Relaxed structures from a DFT study of Cd in place of Al at the 180° domain wall on (10-10) in wurtzite AlN

They can include metastable forms and reference structures, such as a clean host or a free molecule. Learned potentials proposed many of the starting structures, and made any amorphous part.

The defect with the wall at one place (Al107CdN108, charge -1), relaxed in r2SCAN+rVV10:
216
Lattice="9.9454 0 0 0 9.3111 0 -0.0006 1.5534 24.2525" pbc="T T T"
N 2.724 2.241 0.939
Al 4.642 2.241 0.948
N 7.695 2.241 0.936
Al 9.615 2.241 0.944
N 2.724 5.347 0.939
Al 4.642 5.347 0.948
N 7.695 5.347 0.936
Al 9.615 5.347 0.944
N 2.724 8.449 0.94
Al 4.643 8.449 0.949
N 7.695 8.449 0.938
Al 9.615 8.449 0.947
N 0.252 0.69 1.807
Al 2.14 0.69 1.803
N 5.225 0.69 1.812
Al 7.112 0.69 1.802
N 0.253 3.794 1.8
Al 2.14 3.794 1.8
N 5.225 3.794 1.808
Al 7.111 3.794 1.798
N 0.253 6.897 1.807
Al 2.14 6.898 1.804
N 5.225 6.898 1.812
Al 7.112 6.898 1.802
N 2.729 0.69 3.596
Al 4.623 0.69 3.609
N 7.702 0.691 3.595
Al 9.597 0.691 3.603
N 2.73 3.794 3.591
Al 4.623 3.794 3.605
N 7.7 3.794 3.59
Al 9.595 3.794 3.592
N 2.729 6.898 3.596
Al 4.623 6.898 3.609
N 7.702 6.897 3.595
Al 9.597 6.897 3.604
N 0.242 2.249 4.473
Al 2.141 2.244 4.492
N 5.215 2.244 4.488
Al 7.112 2.244 4.49
N 0.242 5.339 4.473
Al 2.141 5.344 4.492
N 5.215 5.344 4.488
Al 7.112 5.344 4.491
N 0.243 8.45 4.48
Al 2.14 8.45 4.497
N 5.215 8.45 4.491
Al 7.114 8.45 4.494
N 2.73 2.246 6.274
Al 4.625 2.244 6.287
N 7.697 2.248 6.274
Al 9.595 2.253 6.268
N 2.73 5.343 6.274
Al 4.625 5.344 6.287
N 7.697 5.34 6.274
Al 9.595 5.335 6.268
N 2.726 8.45 6.283
Al 4.624 8.45 6.292
N 7.703 8.45 6.277
Al 9.603 8.45 6.283
N 0.238 0.714 7.128
N 0.238 6.874 7.128
Al 2.132 0.696 7.181
N 5.218 0.694 7.168
Al 7.114 0.692 7.176
N 0.241 3.794 7.168
Al 2.139 3.794 7.181
N 5.213 3.794 7.179
Al 7.11 3.794 7.184
Al 2.132 6.893 7.181
N 5.218 6.894 7.168
Al 7.114 6.896 7.176
Al 9.604 0.694 8.936
Al 9.604 6.894 8.936
N 2.742 0.714 8.956
Al 4.621 0.702 8.968
N 7.695 0.69 8.96
N 2.725 3.794 8.966
Al 4.624 3.794 8.982
N 7.701 3.794 8.967
Al 9.601 3.794 8.974
N 2.742 6.875 8.956
Al 4.621 6.886 8.968
N 7.695 6.899 8.96
N 0.331 8.45 9.609
Al 2.16 8.45 9.84
N 5.166 8.45 9.837
Al 7.061 8.45 9.847
N 0.233 2.241 9.861
Al 2.131 2.242 9.868
N 5.22 2.245 9.871
Al 7.114 2.238 9.866
N 0.233 5.347 9.861
Al 2.131 5.347 9.868
N 5.22 5.344 9.871
Al 7.114 5.35 9.866
N 2.746 2.262 11.649
N 2.746 5.327 11.649
N 7.696 2.238 11.659
Al 4.616 2.257 11.674
Al 9.593 2.255 11.679
Al 4.616 5.332 11.674
Al 9.593 5.334 11.679
N 7.696 5.351 11.659
N 2.732 8.45 11.66
Al 4.64 8.45 11.675
Cd 9.57 8.45 11.665
N 7.402 8.45 11.652
N 0.214 3.794 12.538
Al 2.128 3.795 12.523
N 5.218 3.795 12.547
Al 7.135 3.795 12.53
Al 7.064 6.886 12.532
Al 7.064 10.014 12.532
Al 2.175 6.878 12.552
N 5.144 6.873 12.57
Al 2.175 10.023 12.552
N 5.144 10.027 12.57
N 0.321 0.893 12.655
N 0.321 6.696 12.655
Al 0.325 3.795 14.413
N 2.25 3.795 14.414
Al 5.321 3.795 14.421
N 7.241 3.795 14.416
Al 5.287 6.892 14.434
N 7.213 6.893 14.416
Al 5.287 10.009 14.434
N 7.213 10.007 14.416
Al 0.376 6.873 14.458
N 2.305 6.903 14.456
Al 0.376 10.028 14.457
N 2.305 9.998 14.456
Al 7.819 2.239 15.277
Al 2.846 2.253 15.287
N 4.733 2.257 15.311
N 9.702 2.256 15.333
Al 2.846 5.337 15.287
N 4.733 5.332 15.311
N 9.703 5.334 15.333
Al 7.819 5.351 15.277
Al 2.861 8.45 15.304
N 4.744 8.45 15.316
Al 7.818 8.45 15.257
N 9.712 8.45 15.299
N 2.255 2.248 17.097
Al 5.333 2.246 17.09
N 7.226 2.244 17.088
Al 0.359 2.251 17.101
Al 0.359 5.339 17.101
N 2.255 5.342 17.097
Al 5.333 5.344 17.09
N 7.226 5.346 17.088
Al 0.357 8.45 17.087
N 2.253 8.45 17.104
Al 5.342 8.45 17.09
N 7.236 8.45 17.08
Al 2.844 3.795 17.982
N 4.741 3.795 17.991
Al 7.815 3.795 17.973
N 9.711 3.795 18.003
Al 2.843 6.897 17.976
N 4.742 6.898 17.985
Al 7.817 6.899 17.968
N 9.714 6.898 17.988
Al 2.843 10.004 17.976
N 4.742 10.003 17.984
Al 7.817 10.003 17.968
N 9.714 10.003 17.988
Al 0.355 3.795 19.781
N 2.254 3.795 19.781
Al 5.328 3.795 19.774
N 7.225 3.795 19.774
Al 0.355 6.899 19.772
N 2.254 6.898 19.776
Al 5.328 6.899 19.77
N 7.226 6.899 19.77
Al 0.355 10.002 19.772
N 2.254 10.004 19.776
Al 5.328 10.003 19.77
N 7.226 10.002 19.77
Al 2.845 2.243 20.659
N 4.739 2.242 20.668
Al 7.817 2.242 20.654
N 9.711 2.241 20.67
Al 2.845 5.348 20.66
N 4.739 5.348 20.669
Al 7.817 5.348 20.654
N 9.711 5.349 20.67
Al 2.845 8.451 20.656
N 4.739 8.451 20.666
Al 7.817 8.451 20.653
N 9.712 8.451 20.667
N 7.215 2.243 22.45
N 7.215 8.451 22.449
Al 0.355 2.242 22.462
N 2.243 2.243 22.454
Al 5.328 2.243 22.462
Al 0.355 5.348 22.462
N 2.243 5.348 22.454
Al 5.328 5.348 22.462
N 7.215 5.348 22.45
Al 0.355 8.451 22.46
N 2.243 8.451 22.452
Al 5.328 8.451 22.46
Al 2.826 3.795 23.317
N 4.745 3.795 23.323
Al 7.797 3.795 23.313
N 9.717 3.795 23.321
Al 2.826 6.9 23.316
N 4.745 6.9 23.323
Al 7.798 6.9 23.313
N 9.717 6.9 23.321
Al 2.826 10.002 23.317
N 4.745 10.002 23.324
Al 7.798 10.002 23.315
N 9.717 10.002 23.323

The defect with the wall at one place (Al107CdN108, charge -1), relaxed in r2SCAN+rVV10:
216
Lattice="9.9454 0 0 0 9.3111 0 -0.0006 1.5534 24.2525" pbc="T T T"
N 2.723 2.241 0.938
Al 4.642 2.241 0.946
N 7.695 2.241 0.937
Al 9.614 2.241 0.944
N 2.723 5.347 0.938
Al 4.642 5.347 0.946
N 7.695 5.347 0.937
Al 9.614 5.347 0.944
N 2.723 8.449 0.939
Al 4.642 8.449 0.947
N 7.695 8.449 0.939
Al 9.614 8.449 0.947
N 0.253 0.69 1.807
Al 2.141 0.69 1.803
N 5.226 0.69 1.811
Al 7.113 0.69 1.803
N 0.254 3.794 1.8
Al 2.141 3.794 1.8
N 5.225 3.794 1.807
Al 7.112 3.794 1.8
N 0.253 6.897 1.808
Al 2.141 6.898 1.804
N 5.226 6.898 1.811
Al 7.113 6.898 1.804
N 2.732 0.69 3.596
Al 4.626 0.69 3.608
N 7.704 0.691 3.596
Al 9.6 0.691 3.605
N 2.733 3.794 3.591
Al 4.626 3.794 3.604
N 7.703 3.794 3.591
Al 9.598 3.794 3.593
N 2.732 6.898 3.596
Al 4.626 6.898 3.609
N 7.704 6.897 3.596
Al 9.6 6.897 3.605
N 0.246 2.249 4.474
Al 2.144 2.244 4.492
N 5.218 2.244 4.487
Al 7.116 2.244 4.493
N 0.246 5.339 4.474
Al 2.144 5.344 4.492
N 5.218 5.344 4.487
Al 7.116 5.344 4.493
N 0.247 8.45 4.481
Al 2.144 8.45 4.497
N 5.218 8.45 4.491
Al 7.118 8.45 4.496
N 2.736 2.246 6.274
Al 4.63 2.244 6.287
N 7.703 2.248 6.276
Al 9.6 2.254 6.27
N 2.735 5.342 6.275
Al 4.63 5.344 6.287
N 7.703 5.34 6.276
Al 9.6 5.334 6.271
N 2.731 8.45 6.284
Al 4.629 8.45 6.293
N 7.708 8.45 6.279
Al 9.608 8.45 6.285
N 0.245 0.714 7.131
N 0.245 6.874 7.131
Al 2.138 0.696 7.182
N 5.225 0.694 7.168
Al 7.122 0.692 7.18
N 0.247 3.794 7.172
Al 2.146 3.794 7.183
N 5.22 3.794 7.179
Al 7.117 3.794 7.188
Al 2.138 6.892 7.182
N 5.225 6.894 7.168
Al 7.122 6.896 7.18
Al 9.612 0.694 8.938
Al 9.612 6.894 8.938
N 2.75 0.714 8.956
Al 4.629 0.703 8.966
N 7.704 0.689 8.965
N 2.734 3.794 8.967
Al 4.632 3.794 8.981
N 7.71 3.794 8.971
Al 9.608 3.794 8.979
N 2.75 6.874 8.956
Al 4.629 6.886 8.966
N 7.704 6.899 8.965
N 0.342 8.45 9.609
Al 2.173 8.45 9.845
N 5.175 8.45 9.834
N 0.243 2.24 9.867
Al 2.143 2.242 9.873
N 5.23 2.245 9.87
Al 7.127 2.238 9.876
N 0.243 5.348 9.867
Al 2.143 5.346 9.873
N 5.23 5.343 9.87
Al 7.127 5.351 9.876
Al 7.071 8.45 9.857
N 7.701 2.239 11.668
N 2.748 2.26 11.653
Al 4.628 2.255 11.666
Al 9.611 2.252 11.683
N 2.748 5.329 11.653
Al 4.628 5.334 11.666
N 7.701 5.35 11.668
Al 9.611 5.337 11.683
N 2.739 8.45 11.664
Al 4.662 8.45 11.668
Cd 9.582 8.45 11.655
N 7.402 8.45 11.664
N 0.238 3.794 12.568
Al 2.126 3.795 12.552
N 5.227 3.794 12.572
Al 7.121 3.795 12.558
Al 2.168 6.879 12.572
N 5.171 6.87 12.586
Al 7.064 6.887 12.565
Al 2.168 10.021 12.572
N 5.171 10.03 12.586
Al 7.064 10.013 12.565
N 0.339 0.889 12.696
N 0.339 6.699 12.696
N 2.73 3.795 14.359
Al 4.622 3.795 14.363
N 7.713 3.795 14.358
Al 9.605 3.795 14.367
N 2.75 6.897 14.39
Al 4.622 6.893 14.381
N 7.707 6.893 14.357
Al 9.604 6.873 14.386
N 2.75 10.003 14.39
Al 4.622 10.007 14.381
N 7.707 10.007 14.357
Al 9.604 10.027 14.386
Al 2.137 2.243 15.229
Al 7.132 2.246 15.224
N 5.212 2.25 15.242
Al 2.137 5.346 15.229
N 5.212 5.339 15.242
Al 7.132 5.344 15.224
N 0.224 8.45 15.247
Al 2.145 8.45 15.225
N 5.22 8.45 15.236
Al 7.138 8.45 15.215
N 0.22 2.262 15.285
N 0.22 5.327 15.285
N 2.258 2.245 17.12
Al 5.309 2.245 17.109
N 7.229 2.244 17.113
Al 0.337 2.251 17.134
Al 0.337 5.339 17.134
N 2.258 5.345 17.12
Al 5.309 5.345 17.109
N 7.229 5.346 17.113
Al 0.332 8.45 17.113
N 2.251 8.45 17.116
Al 5.315 8.45 17.104
N 7.234 8.45 17.108
Al 2.841 3.795 17.971
N 4.728 3.795 17.988
Al 7.811 3.795 17.97
N 9.696 3.795 18.012
Al 2.839 6.9 17.964
N 4.728 6.9 17.982
Al 7.813 6.898 17.964
N 9.698 6.899 17.994
Al 2.839 10.001 17.964
N 4.728 10.001 17.981
Al 7.813 10.003 17.964
N 9.698 10.002 17.994
Al 0.353 3.795 19.787
N 2.249 3.795 19.777
Al 5.324 3.795 19.774
N 7.219 3.795 19.775
Al 0.352 6.9 19.777
N 2.249 6.899 19.773
Al 5.324 6.899 19.77
N 7.22 6.899 19.77
Al 0.353 10.001 19.777
N 2.249 10.002 19.772
Al 5.324 10.002 19.77
N 7.22 10.002 19.77
Al 2.839 2.242 20.654
N 4.734 2.242 20.665
Al 7.811 2.242 20.654
N 9.706 2.241 20.672
Al 2.839 5.348 20.655
N 4.734 5.348 20.665
Al 7.811 5.348 20.654
N 9.706 5.349 20.672
Al 2.839 8.451 20.653
N 4.734 8.451 20.664
Al 7.811 8.451 20.652
N 9.706 8.451 20.669
N 7.212 8.451 22.449
Al 0.353 2.242 22.463
N 2.24 2.243 22.452
Al 5.325 2.243 22.459
N 7.212 2.243 22.451
Al 0.353 5.348 22.463
N 2.24 5.348 22.452
Al 5.325 5.348 22.459
N 7.212 5.348 22.451
Al 0.353 8.451 22.461
N 2.24 8.451 22.451
Al 5.325 8.451 22.459
Al 2.823 3.795 23.315
N 4.743 3.795 23.321
Al 7.795 3.795 23.314
N 9.714 3.795 23.321
Al 2.824 6.9 23.315
N 4.743 6.9 23.321
Al 7.795 6.9 23.314
N 9.714 6.9 23.322
Al 2.824 10.002 23.316
N 4.743 10.002 23.322
Al 7.795 10.002 23.315
N 9.715 10.002 23.324
